Relaxed structures from a DFT study of these cases:
- a 2-atom Pt cluster on bare α-Al2O3(0001)
- a single Pt adatom on bare α-Al2O3(0001)
- a 3-atom Pt cluster on bare α-Al2O3(0001)
- a 4-atom Pt cluster on bare α-Al2O3(0001)
- a 5-atom Pt cluster on bare α-Al2O3(0001)
- a 6-atom Pt cluster on bare α-Al2O3(0001)

They can include metastable forms and reference structures, such as a clean host or a free molecule. Learned potentials proposed many of the starting structures, and made any amorphous part.

A slab (Al56O84Pt2, net moment 2 μB), relaxed in r2SCAN+rVV10 with the first 35 atoms held:
142
Lattice="12.5758 0 0 -6.2879 10.891 0 0 0 25.3" pbc="T T F"
Al 0.001 0 2
Al 8.085 1.556 2
Al 3.594 3.112 2
Al -0.897 4.668 2
Al 7.187 6.224 2
Al 2.696 7.78 2
Al -1.796 9.336 2
O 11.002 0.59 2.137
O 1.299 1.069 2.137
O 3.871 1.453 2.137
O 6.511 2.146 2.137
O 9.383 2.625 2.137
O -0.621 3.009 2.137
O 2.019 3.702 2.137
O 4.892 4.181 2.137
O 7.464 4.565 2.137
O -2.472 5.258 2.137
O 0.401 5.737 2.137
O 2.972 6.121 2.137
O 5.612 6.814 2.137
O -4.091 7.293 2.137
O -1.519 7.677 2.137
O 1.121 8.369 2.137
O 3.994 8.848 2.137
O 6.565 9.233 2.137
O -3.37 9.925 2.137
O -0.498 10.404 2.137
O 2.074 10.789 2.137
Al 5.39 1.038 3.002
Al 0.899 2.593 3.002
Al 8.984 4.149 3.002
Al 4.492 5.705 3.002
Al 0.001 7.261 3.002
Al -4.49 8.817 3.002
Al 3.594 10.373 3.002
Al 2.696 0.52 3.285
Al 10.781 2.075 3.281
Al 6.288 3.631 3.284
Al 1.798 5.185 3.284
Al -2.694 6.743 3.283
Al 5.391 8.297 3.283
Al 0.898 9.853 3.284
O 4.279 0.062 4.284
O 6.792 0.559 4.284
O 9.591 0.933 4.283
O -0.215 1.618 4.276
O 2.302 2.115 4.281
O 5.103 2.488 4.285
O 7.868 3.174 4.282
O 10.379 3.674 4.277
O 0.614 4.046 4.277
O 3.384 4.732 4.277
O 5.896 5.23 4.281
O 8.695 5.602 4.283
O -1.115 6.285 4.282
O 1.402 6.785 4.281
O 4.205 7.159 4.283
O 6.973 7.841 4.281
O -3.088 8.34 4.283
O -0.288 8.712 4.283
O 2.48 9.397 4.284
O 4.995 9.895 4.278
O -4.775 10.265 4.276
Al 0.007 0.001 5.157
Al 8.079 1.556 5.174
Al 3.593 3.116 5.178
Al -0.896 4.665 5.169
Al 7.186 6.226 5.178
Al 2.695 7.776 5.177
Al -1.796 9.335 5.18
Al 5.386 1.038 5.589
Al 0.909 2.596 5.605
Al 8.979 4.158 5.58
Al 4.494 5.703 5.585
Al 0 7.258 5.587
Al -4.485 8.815 5.587
Al 3.592 10.366 5.577
O -0.626 3.224 6.444
O 8.384 0.105 6.494
O 11.176 0.479 6.461
O 1.108 0.962 6.467
O 3.878 1.659 6.486
O 6.688 2.03 6.483
O 9.195 2.531 6.471
O 2.213 3.596 6.459
O 4.713 4.088 6.481
O 7.475 4.771 6.481
O -2.303 5.135 6.49
O 0.217 5.638 6.473
O 2.985 6.327 6.479
O 5.788 6.701 6.48
O 8.303 7.195 6.479
O -1.509 7.881 6.481
O 1.296 8.256 6.478
O 3.81 8.757 6.482
O 6.574 9.436 6.469
O -3.198 9.814 6.484
O -0.681 10.31 6.484
Al 10.777 2.086 7.379
Al 2.685 0.534 7.49
Al 6.286 3.631 7.478
Al 1.8 5.17 7.473
Al -2.69 6.738 7.48
Al 5.393 8.296 7.473
Al 0.896 9.848 7.481
Al -6.271 10.881 7.722
Al 8.088 1.554 7.765
Al 3.58 3.109 7.762
Al -0.873 4.653 7.754
Al 7.192 6.225 7.76
Al 2.693 7.771 7.758
Al -1.801 9.337 7.761
O -0.381 1.568 8.544
O 6.969 0.448 8.632
O 9.639 1.144 8.629
O 2.452 2.016 8.633
O 5.113 2.695 8.622
O 7.698 3.079 8.625
O -2.007 3.533 8.624
O 0.643 4.225 8.593
O 3.199 4.636 8.629
O 6.072 5.117 8.626
O 8.711 5.807 8.629
O -1.292 6.176 8.623
O 1.573 6.664 8.621
O 4.219 7.366 8.623
O 6.791 7.753 8.621
O -2.918 8.226 8.629
O -0.279 8.912 8.625
O 2.293 9.297 8.627
O 5.177 9.799 8.61
O -4.776 10.481 8.627
O -2.199 10.862 8.629
Al 5.391 1.037 8.774
Al 8.993 4.152 8.774
Al 4.497 5.706 8.77
Al -0.001 7.253 8.778
Al -4.489 8.823 8.79
Al 3.593 10.359 8.753
Al 0.936 2.626 9.113
Pt -0.9 1.959 10.57
Pt -0.367 2.152 12.812

A slab (Al56O84Pt2, net moment 2 μB), relaxed in PBEsol with the first 35 atoms held:
142
Lattice="12.5758 0 0 -6.2879 10.891 0 0 0 25.3" pbc="T T F"
Al 0.001 0 2
Al 8.085 1.556 2
Al 3.594 3.112 2
Al -0.897 4.668 2
Al 7.187 6.224 2
Al 2.696 7.78 2
Al -1.796 9.336 2
O 11.002 0.59 2.137
O 1.299 1.069 2.137
O 3.871 1.453 2.137
O 6.511 2.146 2.137
O 9.383 2.625 2.137
O -0.621 3.009 2.137
O 2.019 3.702 2.137
O 4.892 4.181 2.137
O 7.464 4.565 2.137
O -2.472 5.258 2.137
O 0.401 5.737 2.137
O 2.972 6.121 2.137
O 5.612 6.814 2.137
O -4.091 7.293 2.137
O -1.519 7.677 2.137
O 1.121 8.369 2.137
O 3.994 8.848 2.137
O 6.565 9.233 2.137
O -3.37 9.925 2.137
O -0.498 10.404 2.137
O 2.074 10.789 2.137
Al 5.39 1.038 3.002
Al 0.899 2.593 3.002
Al 8.984 4.149 3.002
Al 4.492 5.705 3.002
Al 0.001 7.261 3.002
Al -4.49 8.817 3.002
Al 3.594 10.373 3.002
Al 2.698 0.521 3.296
Al 10.778 2.076 3.297
Al 6.287 3.63 3.297
Al 1.799 5.185 3.296
Al -2.692 6.741 3.295
Al 5.389 8.297 3.29
Al 0.898 9.855 3.294
O 4.273 0.06 4.293
O 6.788 0.559 4.29
O 9.597 0.938 4.298
O -0.217 1.626 4.292
O 2.299 2.116 4.295
O 5.104 2.482 4.286
O 7.87 3.175 4.298
O 10.383 3.67 4.298
O 0.611 4.046 4.296
O 3.375 4.728 4.29
O 5.895 5.22 4.282
O 8.7 5.604 4.298
O -1.117 6.286 4.295
O 1.394 6.78 4.282
O 4.209 7.155 4.278
O 6.979 7.848 4.286
O -3.087 8.339 4.294
O -0.286 8.713 4.289
O 2.477 9.403 4.282
O 4.998 9.899 4.289
O -4.773 10.273 4.291
Al 0.002 0.013 5.174
Al 8.077 1.555 5.197
Al 3.6 3.109 5.197
Al -0.899 4.668 5.197
Al 7.186 6.218 5.179
Al 2.693 7.774 5.157
Al -1.789 9.336 5.191
Al 5.391 1.043 5.599
Al 0.904 2.606 5.603
Al 8.98 4.143 5.607
Al 4.483 5.684 5.621
Al 0 7.256 5.599
Al -4.477 8.818 5.582
Al 3.584 10.387 5.606
O 5.812 6.702 6.432
O 3.81 8.749 6.447
O 8.362 0.112 6.487
O 11.184 0.466 6.514
O 1.116 0.981 6.497
O 3.886 1.655 6.505
O 6.678 2.033 6.513
O 9.203 2.525 6.516
O -0.608 3.209 6.513
O 2.193 3.595 6.51
O 4.708 4.06 6.473
O 7.473 4.773 6.507
O -2.306 5.142 6.509
O 0.217 5.645 6.508
O 2.969 6.345 6.468
O 8.29 7.222 6.526
O -1.51 7.882 6.498
O 1.292 8.264 6.48
O 6.578 9.447 6.48
O -3.207 9.808 6.512
O -0.684 10.313 6.499
Al 5.387 8.271 7.306
Al 2.706 0.537 7.504
Al 10.774 2.062 7.525
Al 6.262 3.652 7.528
Al 1.832 5.196 7.527
Al -2.699 6.738 7.51
Al 0.908 9.857 7.49
Al 2.687 7.773 7.734
Al 0.006 0.019 7.765
Al 8.088 1.551 7.795
Al 3.607 3.155 7.801
Al -0.891 4.665 7.792
Al 7.14 6.203 7.789
Al -1.784 9.333 7.785
O 4.265 7.315 8.523
O 6.005 5.137 8.645
O 6.747 7.793 8.623
O 2.303 9.289 8.62
O 5.15 9.757 8.648
O 6.977 0.433 8.667
Al 5.392 1.037 8.74
O 9.608 1.109 8.685
O -0.405 1.513 8.675
O 2.488 2.011 8.658
O 5.113 2.705 8.678
O 7.675 3.08 8.665
O -2.018 3.552 8.666
O 0.631 4.269 8.671
O 3.228 4.678 8.656
O 8.679 5.831 8.664
O -1.308 6.185 8.666
O 1.597 6.681 8.657
O -2.891 8.217 8.669
Al -4.464 8.827 8.686
O -0.262 8.924 8.651
O -4.779 10.489 8.65
O -2.204 10.852 8.659
Al 0.903 2.599 8.757
Al 8.976 4.162 8.759
Al 0.006 7.254 8.766
Al 3.558 10.35 9.034
Al 4.484 5.688 9.322
Pt 5.03 8.332 10.273
Pt 4.44 6.456 11.636

A slab (Al56O84Pt2, net moment 2 μB), relaxed in rev-vdW-DF2 with the first 35 atoms held:
142
Lattice="12.5758 0 0 -6.2879 10.891 0 0 0 25.3" pbc="T T F"
Al 0.001 0 2
Al 8.085 1.556 2
Al 3.594 3.112 2
Al -0.897 4.668 2
Al 7.187 6.224 2
Al 2.696 7.78 2
Al -1.796 9.336 2
O 11.002 0.59 2.137
O 1.299 1.069 2.137
O 3.871 1.453 2.137
O 6.511 2.146 2.137
O 9.383 2.625 2.137
O -0.621 3.009 2.137
O 2.019 3.702 2.137
O 4.892 4.181 2.137
O 7.464 4.565 2.137
O -2.472 5.258 2.137
O 0.401 5.737 2.137
O 2.972 6.121 2.137
O 5.612 6.814 2.137
O -4.091 7.293 2.137
O -1.519 7.677 2.137
O 1.121 8.369 2.137
O 3.994 8.848 2.137
O 6.565 9.233 2.137
O -3.37 9.925 2.137
O -0.498 10.404 2.137
O 2.074 10.789 2.137
Al 5.39 1.038 3.002
Al 0.899 2.593 3.002
Al 8.984 4.149 3.002
Al 4.492 5.705 3.002
Al 0.001 7.261 3.002
Al -4.49 8.817 3.002
Al 3.594 10.373 3.002
Al 2.698 0.521 3.304
Al 10.778 2.077 3.305
Al 6.287 3.63 3.305
Al 1.798 5.185 3.303
Al -2.693 6.742 3.303
Al 5.39 8.297 3.298
Al 0.898 9.855 3.302
O 4.273 0.06 4.303
O 6.79 0.559 4.3
O 9.597 0.939 4.307
O -0.219 1.624 4.302
O 2.299 2.115 4.304
O 5.104 2.485 4.296
O 7.87 3.175 4.308
O 10.384 3.67 4.307
O 0.611 4.047 4.305
O 3.374 4.728 4.301
O 5.895 5.22 4.292
O 8.7 5.605 4.306
O -1.117 6.285 4.304
O 1.397 6.78 4.293
O 4.207 7.157 4.288
O 6.977 7.846 4.297
O -3.087 8.338 4.304
O -0.286 8.713 4.299
O 2.476 9.403 4.292
O 4.998 9.899 4.298
O -4.773 10.273 4.3
Al 0.002 0.011 5.186
Al 8.077 1.556 5.208
Al 3.598 3.108 5.207
Al -0.898 4.668 5.208
Al 7.186 6.217 5.19
Al 2.693 7.776 5.171
Al -1.788 9.336 5.201
Al 5.391 1.043 5.62
Al 0.903 2.605 5.623
Al 8.981 4.144 5.626
Al 4.483 5.684 5.636
Al 0 7.256 5.62
Al -4.476 8.817 5.604
Al 3.584 10.387 5.622
O 8.361 0.111 6.508
O 11.183 0.469 6.535
O 1.117 0.976 6.516
O 3.881 1.656 6.521
O 6.681 2.038 6.53
O 9.205 2.523 6.533
O -0.613 3.21 6.531
O 2.194 3.597 6.525
O 4.71 4.062 6.493
O 7.47 4.772 6.523
O -2.303 5.147 6.526
O 0.221 5.641 6.525
O 2.972 6.343 6.493
O 5.809 6.703 6.455
O 8.293 7.214 6.54
O -1.514 7.882 6.516
O 1.295 8.266 6.5
O 3.812 8.75 6.469
O 6.573 9.446 6.498
O -3.204 9.813 6.528
O -0.681 10.309 6.517
Al 5.388 8.273 7.33
Al 2.705 0.535 7.519
Al 10.774 2.066 7.542
Al 6.265 3.65 7.543
Al 1.829 5.193 7.543
Al -2.698 6.739 7.526
Al 0.907 9.857 7.508
Al 0.006 0.018 7.787
Al 8.086 1.554 7.814
Al 3.604 3.151 7.82
Al -0.891 4.666 7.811
Al 7.145 6.202 7.809
Al 2.688 7.774 7.759
Al -1.784 9.333 7.804
O 4.265 7.315 8.563
O 2.306 9.292 8.648
O 6.973 0.438 8.695
O 9.605 1.112 8.713
O -0.401 1.515 8.704
O 2.483 2.012 8.686
O 5.111 2.701 8.705
O 7.679 3.082 8.696
O -2.021 3.558 8.696
O 0.628 4.263 8.701
O 3.227 4.674 8.679
O 6.006 5.138 8.668
O 8.681 5.826 8.695
O -1.301 6.188 8.694
O 1.594 6.683 8.687
O 6.757 7.792 8.652
O -2.894 8.22 8.698
O -0.265 8.92 8.681
O 5.143 9.763 8.678
O -4.78 10.485 8.682
O -2.201 10.852 8.688
Al 5.391 1.036 8.843
Al -4.464 8.827 8.803
Al 0.903 2.598 8.858
Al 8.975 4.161 8.86
Al 0.008 7.256 8.862
Al 3.554 10.356 9.082
Al 4.483 5.68 9.346
Pt 5.028 8.343 10.34
Pt 4.439 6.422 11.683

A slab (Al56O84Pt2, net moment 2 μB), relaxed in PBEsol with the first 35 atoms held:
142
Lattice="12.5758 0 0 -6.2879 10.891 0 0 0 25.3" pbc="T T F"
Al 0.001 0 2
Al 8.085 1.556 2
Al 3.594 3.112 2
Al -0.897 4.668 2
Al 7.187 6.224 2
Al 2.696 7.78 2
Al -1.796 9.336 2
O 11.002 0.59 2.137
O 1.299 1.069 2.137
O 3.871 1.453 2.137
O 6.511 2.146 2.137
O 9.383 2.625 2.137
O -0.621 3.009 2.137
O 2.019 3.702 2.137
O 4.892 4.181 2.137
O 7.464 4.565 2.137
O -2.472 5.258 2.137
O 0.401 5.737 2.137
O 2.972 6.121 2.137
O 5.612 6.814 2.137
O -4.091 7.293 2.137
O -1.519 7.677 2.137
O 1.121 8.369 2.137
O 3.994 8.848 2.137
O 6.565 9.233 2.137
O -3.37 9.925 2.137
O -0.498 10.404 2.137
O 2.074 10.789 2.137
Al 5.39 1.038 3.002
Al 0.899 2.593 3.002
Al 8.984 4.149 3.002
Al 4.492 5.705 3.002
Al 0.001 7.261 3.002
Al -4.49 8.817 3.002
Al 3.594 10.373 3.002
Al 2.695 0.52 3.293
Al 10.781 2.076 3.295
Al 6.29 3.632 3.294
Al 1.796 5.186 3.296
Al -2.694 6.741 3.296
Al 5.39 8.298 3.295
Al 0.9 9.854 3.295
O 4.277 0.061 4.293
O 6.791 0.559 4.293
O 9.595 0.933 4.29
O -0.218 1.622 4.285
O 2.3 2.115 4.285
O 5.105 2.49 4.286
O 7.867 3.176 4.291
O 10.379 3.674 4.286
O 0.614 4.048 4.291
O 3.379 4.737 4.285
O 5.893 5.228 4.291
O 8.695 5.603 4.291
O -1.113 6.288 4.295
O 1.401 6.783 4.294
O 4.206 7.159 4.293
O 6.97 7.842 4.293
O -3.089 8.336 4.292
O -0.282 8.714 4.294
O 2.48 9.399 4.293
O 4.997 9.892 4.292
O -4.775 10.262 4.286
Al 0.002 0.003 5.179
Al 8.089 1.558 5.19
Al 3.59 3.119 5.17
Al -0.901 4.664 5.192
Al 7.185 6.221 5.191
Al 2.696 7.779 5.194
Al -1.791 9.33 5.186
Al 5.398 1.04 5.59
Al 0.892 2.602 5.619
Al 8.985 4.152 5.598
Al 4.491 5.71 5.6
Al 0.003 7.254 5.602
Al -4.496 8.807 5.591
Al 3.595 10.373 5.599
O 8.371 0.104 6.498
O 11.177 0.48 6.49
O 1.114 0.955 6.455
O 3.881 1.661 6.476
O 6.681 2.033 6.499
O 9.197 2.534 6.498
O -0.628 3.23 6.475
O 2.208 3.591 6.484
O 4.713 4.088 6.489
O 7.474 4.773 6.499
O -2.304 5.148 6.501
O 0.22 5.64 6.509
O 2.983 6.324 6.506
O 5.786 6.705 6.499
O 8.301 7.201 6.501
O -1.506 7.887 6.502
O 1.291 8.256 6.505
O 3.811 8.756 6.501
O 6.592 9.44 6.516
O -3.197 9.808 6.49
O -0.69 10.32 6.513
Al 2.689 0.516 7.39
Al 10.791 2.087 7.496
Al 6.289 3.634 7.499
Al 1.789 5.165 7.519
Al -2.693 6.738 7.505
Al 5.39 8.304 7.508
Al 0.904 9.855 7.509
Al 3.593 3.13 7.749
Al -0.002 0.033 7.774
Al 8.091 1.558 7.784
Al -0.886 4.652 7.79
Al 7.183 6.227 7.786
Al 2.695 7.774 7.788
Al -1.796 9.338 7.789
O -0.395 1.555 8.619
O 2.427 1.989 8.567
O 5.096 2.705 8.643
O 6.975 0.444 8.662
O 9.612 1.151 8.652
O 7.672 3.078 8.656
O -2.015 3.557 8.665
O 0.626 4.226 8.672
O 3.185 4.62 8.664
O 6.067 5.111 8.655
O 8.704 5.821 8.661
O -1.304 6.185 8.657
O 1.582 6.659 8.664
O 4.217 7.374 8.664
O 6.776 7.748 8.665
O -2.914 8.233 8.658
O -0.279 8.933 8.666
O 2.294 9.301 8.659
O 5.189 9.792 8.656
O -4.746 10.512 8.661
O -2.23 10.885 8.658
Al 5.397 1.045 8.766
Al 8.979 4.153 8.763
Al 4.485 5.704 8.781
Al 0 7.261 8.765
Al -4.499 8.822 8.765
Al 3.602 10.375 8.773
Al 0.856 2.598 9.16
Pt 2.295 1.194 10.553
Pt 1.867 1.385 12.818

A slab (Al56O84Pt2, net moment 2 μB), relaxed in rev-vdW-DF2 with the first 35 atoms held:
142
Lattice="12.5758 0 0 -6.2879 10.891 0 0 0 25.3" pbc="T T F"
Al 0.001 0 2
Al 8.085 1.556 2
Al 3.594 3.112 2
Al -0.897 4.668 2
Al 7.187 6.224 2
Al 2.696 7.78 2
Al -1.796 9.336 2
O 11.002 0.59 2.137
O 1.299 1.069 2.137
O 3.871 1.453 2.137
O 6.511 2.146 2.137
O 9.383 2.625 2.137
O -0.621 3.009 2.137
O 2.019 3.702 2.137
O 4.892 4.181 2.137
O 7.464 4.565 2.137
O -2.472 5.258 2.137
O 0.401 5.737 2.137
O 2.972 6.121 2.137
O 5.612 6.814 2.137
O -4.091 7.293 2.137
O -1.519 7.677 2.137
O 1.121 8.369 2.137
O 3.994 8.848 2.137
O 6.565 9.233 2.137
O -3.37 9.925 2.137
O -0.498 10.404 2.137
O 2.074 10.789 2.137
Al 5.39 1.038 3.002
Al 0.899 2.593 3.002
Al 8.984 4.149 3.002
Al 4.492 5.705 3.002
Al 0.001 7.261 3.002
Al -4.49 8.817 3.002
Al 3.594 10.373 3.002
Al 2.695 0.519 3.301
Al 10.781 2.076 3.303
Al 6.29 3.632 3.302
Al 1.796 5.187 3.304
Al -2.694 6.741 3.304
Al 5.39 8.298 3.303
Al 0.9 9.854 3.303
O 4.277 0.06 4.302
O 6.792 0.558 4.303
O 9.595 0.934 4.3
O -0.219 1.621 4.295
O 2.301 2.114 4.295
O 5.106 2.491 4.296
O 7.866 3.175 4.301
O 10.381 3.673 4.297
O 0.614 4.049 4.301
O 3.377 4.735 4.296
O 5.893 5.227 4.301
O 8.696 5.604 4.301
O -1.114 6.288 4.305
O 1.402 6.783 4.304
O 4.206 7.159 4.303
O 6.969 7.842 4.303
O -3.088 8.335 4.301
O -0.283 8.715 4.304
O 2.479 9.398 4.303
O 4.997 9.891 4.301
O -4.776 10.264 4.296
Al 0.001 0.004 5.19
Al 8.089 1.558 5.201
Al 3.591 3.117 5.182
Al -0.901 4.665 5.204
Al 7.185 6.221 5.202
Al 2.695 7.779 5.205
Al -1.791 9.33 5.197
Al 5.399 1.039 5.61
Al 0.892 2.602 5.634
Al 8.985 4.152 5.618
Al 4.491 5.71 5.62
Al 0.003 7.255 5.623
Al -4.496 8.808 5.611
Al 3.594 10.373 5.619
O 8.368 0.104 6.516
O 11.177 0.482 6.508
O 1.116 0.956 6.477
O 3.878 1.66 6.494
O 6.683 2.037 6.517
O 9.2 2.531 6.516
O -0.628 3.228 6.497
O 2.206 3.592 6.506
O 4.713 4.085 6.508
O 7.471 4.772 6.517
O -2.301 5.151 6.519
O 0.222 5.637 6.527
O 2.979 6.324 6.523
O 5.788 6.708 6.517
O 8.303 7.198 6.519
O -1.511 7.886 6.52
O 1.293 8.26 6.522
O 3.813 8.752 6.519
O 6.585 9.44 6.531
O -3.195 9.812 6.508
O -0.687 10.315 6.53
Al 2.691 0.516 7.41
Al 10.79 2.085 7.514
Al 6.289 3.633 7.515
Al 1.789 5.168 7.536
Al -2.693 6.739 7.521
Al 5.391 8.304 7.524
Al 0.904 9.855 7.524
Al -0.004 0.029 7.794
Al 8.091 1.558 7.803
Al 3.595 3.128 7.771
Al -0.887 4.655 7.811
Al 7.184 6.227 7.805
Al 2.696 7.774 7.808
Al -1.795 9.338 7.809
O -0.393 1.553 8.646
O 2.427 1.99 8.599
O 6.973 0.447 8.691
O 9.61 1.146 8.683
O 5.096 2.699 8.673
O 7.676 3.079 8.686
O -2.018 3.56 8.693
O 0.624 4.226 8.7
O 3.189 4.621 8.692
O 6.065 5.114 8.684
O 8.703 5.817 8.69
O -1.3 6.188 8.687
O 1.579 6.664 8.694
O 4.217 7.368 8.693
O 6.781 7.749 8.693
O -2.917 8.237 8.689
O -0.279 8.928 8.696
O 2.298 9.302 8.688
O 5.184 9.793 8.686
O -4.749 10.505 8.687
O -2.221 10.885 8.689
Al 5.399 1.045 8.864
Al 8.979 4.152 8.859
Al 4.486 5.703 8.874
Al 0 7.261 8.863
Al -4.498 8.821 8.865
Al 3.601 10.376 8.869
Al 0.855 2.599 9.187
Pt 2.3 1.202 10.615
Pt 1.84 1.423 12.891

A slab (Al56O84Pt3, net moment 2 μB), relaxed in r2SCAN+rVV10 with the first 35 atoms held:
143
Lattice="12.5758 0 0 -6.2879 10.891 0 0 0 25.3" pbc="T T F"
Al 0.001 0 2
Al 8.085 1.556 2
Al 3.594 3.112 2
Al -0.897 4.668 2
Al 7.187 6.224 2
Al 2.696 7.78 2
Al -1.796 9.336 2
O 11.002 0.59 2.137
O 1.299 1.069 2.137
O 3.871 1.453 2.137
O 6.511 2.146 2.137
O 9.383 2.625 2.137
O -0.621 3.009 2.137
O 2.019 3.702 2.137
O 4.892 4.181 2.137
O 7.464 4.565 2.137
O -2.472 5.258 2.137
O 0.401 5.737 2.137
O 2.972 6.121 2.137
O 5.612 6.814 2.137
O -4.091 7.293 2.137
O -1.519 7.677 2.137
O 1.121 8.369 2.137
O 3.994 8.848 2.137
O 6.565 9.233 2.137
O -3.37 9.925 2.137
O -0.498 10.404 2.137
O 2.074 10.789 2.137
Al 5.39 1.038 3.002
Al 0.899 2.593 3.002
Al 8.984 4.149 3.002
Al 4.492 5.705 3.002
Al 0.001 7.261 3.002
Al -4.49 8.817 3.002
Al 3.594 10.373 3.002
Al 2.698 0.511 3.283
Al 10.774 2.072 3.282
Al 6.292 3.632 3.286
Al 1.803 5.193 3.272
Al -2.696 6.748 3.284
Al 5.39 8.296 3.282
Al 0.897 9.853 3.284
O 4.277 0.063 4.285
O 6.792 0.56 4.289
O 9.597 0.936 4.284
O -0.212 1.614 4.293
O 2.304 2.12 4.277
O 5.115 2.485 4.278
O 7.879 3.174 4.292
O 10.403 3.663 4.305
O 0.598 4.035 4.277
O 3.376 4.71 4.277
O 5.897 5.221 4.288
O 8.701 5.595 4.293
O -1.124 6.296 4.269
O 1.395 6.78 4.261
O 4.209 7.155 4.261
O 6.979 7.85 4.281
O -3.098 8.349 4.279
O -0.295 8.717 4.278
O 2.485 9.405 4.264
O 4.993 9.895 4.275
O -4.785 10.289 4.301
Al 2.694 7.782 5.144
Al 8.088 1.551 5.189
Al 3.625 3.099 5.167
Al -0.909 4.709 5.165
Al 7.194 6.234 5.191
Al -1.804 9.334 5.191
Al 6.259 10.872 5.194
Al 0.903 2.59 5.483
Al 5.405 1.022 5.597
Al 8.977 4.143 5.605
Al 4.516 5.706 5.602
Al -0.005 7.289 5.608
Al -4.486 8.817 5.597
Al 3.581 10.364 5.591
O 0.191 5.609 6.412
O 2.979 6.326 6.387
O 1.317 8.278 6.42
O 8.367 0.103 6.484
O 11.17 0.461 6.476
O 3.888 1.654 6.469
O 6.681 2.034 6.496
O 9.208 2.525 6.499
O 2.15 3.572 6.485
O 4.676 4.072 6.489
O 7.465 4.765 6.503
O -2.277 5.124 6.49
O 5.814 6.705 6.452
O 8.31 7.199 6.493
O -1.525 7.888 6.467
O 3.818 8.744 6.454
O 6.578 9.458 6.486
O -3.198 9.816 6.492
O -0.679 10.295 6.494
O 1.119 1.067 6.554
O -0.5 3.16 6.602
Al 1.787 5.25 7.285
Al 2.728 0.496 7.521
Al 10.755 2.038 7.54
Al 6.266 3.652 7.523
Al -2.671 6.747 7.508
Al 5.373 8.258 7.475
Al 0.895 9.808 7.493
Al 2.704 7.766 7.71
Al 8.065 1.545 7.768
Al 3.618 3.087 7.75
Al -0.901 4.706 7.799
Al 7.155 6.209 7.782
Al -1.758 9.294 7.79
Al 6.258 10.847 7.809
Al 0.861 2.51 8.09
O 1.52 6.658 8.416
O 4.206 7.306 8.543
O 6.964 0.423 8.639
O -0.419 1.494 8.617
O 2.453 2.03 8.58
O 7.675 3.078 8.644
O -2.015 3.567 8.637
O 0.685 4.201 8.596
O 3.202 4.668 8.596
O 5.986 5.139 8.642
O 8.704 5.8 8.631
O -1.238 6.224 8.633
O 6.778 7.742 8.635
O -2.909 8.217 8.648
O -0.249 8.845 8.633
O 2.295 9.267 8.621
O 5.139 9.742 8.639
O -4.766 10.456 8.623
O -2.178 10.837 8.646
O 9.576 1.117 8.651
O 5.106 2.682 8.652
Al 5.398 1.023 8.804
Al 8.979 4.143 8.792
Al -4.487 8.798 8.767
Al 3.573 10.348 8.806
Al 0.076 7.231 9.186
Al 4.487 5.773 9.267
Pt 1.939 4.699 10.219
Pt 1.032 6.58 11.453
Pt 3.598 5.911 11.579
